Relaxed point defects in Sr2Ta2O7 (Fd-3m)

Each is one defect in a periodic cell, named by the atoms that it adds and removes. Nearby atoms may have rearranged, and its site needn't be the most stable one. Unless it was free, the lattice is the bulk crystal's, which may come from another functional.

One interstitial He atom (HeO56Sr16Ta16), relaxed in r2SCAN with the lattice free:
89
Lattice="-0.0103 0.0103 -10.646 10.646 -0.0103 0.0103 0.0103 -10.646 0.0103" pbc="T T T"
Sr 5.366 -5.348 -10.612
Sr 8.011 -2.703 -10.612
He 5.485 -2.821 -10.494
O 9.335 -6.672 -9.973
O 3.941 -1.277 -10.019
O 1.354 -9.326 -9.329
O 4.669 -9.301 -9.324
O 8.653 -9.333 -9.32
O 6.674 -7.337 -9.305
O 1.351 -5.979 -9.331
O 3.344 -3.974 -9.341
O 10.001 -4.011 -9.305
O 1.319 -1.995 -9.334
O 6.638 -0.68 -9.341
O 6.754 -4.09 -9.225
O 4.016 -6.647 -8.651
O 9.31 -1.352 -8.651
Sr 0.028 -8 -7.993
Ta 5.331 -7.984 -7.984
Ta 2.676 -5.303 -8.012
Ta 0.002 -2.657 -7.995
Sr 5.366 -2.703 -7.968
Sr 2.676 -0.012 -8.011
Ta 7.966 -0.013 -8.012
Sr 8.049 -5.386 -7.929
O 6.658 -9.333 -7.326
O 1.351 -3.985 -7.336
O 9.319 -10.006 -6.66
O 4.001 -8.651 -6.66
O 2.024 -6.645 -6.67
O 4.016 -4.665 -6.668
O 4.014 -1.35 -6.683
O 7.328 -1.352 -6.668
O 0.669 -1.327 -6.671
O 6.005 -6.672 -6.644
O 9.38 -6.717 -6.598
O 9.335 -3.342 -6.644
O 1.338 -9.31 -5.997
O 6.674 -4.011 -5.978
Ta 10.647 -10.647 -5.331
Ta 2.665 -7.974 -5.342
Sr 7.996 -8.01 -5.305
Sr 0.028 -5.322 -5.315
Ta 5.331 -5.331 -5.331
Sr 2.664 -2.657 -5.342
Ta 7.994 -2.668 -5.331
Sr 5.32 -0.001 -5.342
O 4.001 -6.655 -4.664
O 9.319 -1.337 -4.664
O 3.329 -9.309 -4.006
O 6.66 -9.336 -3.979
O 9.992 -9.32 -3.995
O 1.338 -7.318 -4.005
O 6.658 -5.989 -3.982
O 1.354 -3.986 -3.989
O 4.669 -3.991 -4.014
O 8.653 -3.995 -3.982
O 6.655 -2.006 -4.014
O 1.327 -0.655 -4.016
O 3.986 -1.322 -3.357
O 9.319 -6.655 -3.309
Ta 2.659 -10.631 -2.684
Sr 5.33 -7.984 -2.668
Ta 10.647 -7.984 -2.668
Sr 2.686 -5.315 -2.657
Ta 7.977 -5.313 -2.657
Sr 0.001 -2.657 -2.679
Ta 5.31 -2.646 -2.695
Sr 7.978 -0.022 -2.657
O 1.337 -9.309 -2.014
O 6.648 -3.984 -1.989
O 3.951 -3.306 -1.392
O 1.986 -1.322 -1.357
O 5.97 -1.288 -1.392
O 3.996 -9.968 -1.347
O 9.329 -8.661 -1.332
O 0.679 -6.655 -1.342
O 7.338 -6.657 -1.317
O 4.024 -6.642 -1.319
O 9.321 -4.675 -1.317
O 9.306 -1.361 -1.319
O 6.665 -9.311 -0.663
O 1.329 -3.991 -0.674
Ta 5.32 -10.63 -0.023
Sr 2.675 -7.984 -0.013
Ta 8.005 -7.995 -0.002
Ta 0.012 -5.331 -0.012
Ta 2.648 -2.646 -0.033
Sr 0.001 -0.001 -0.023
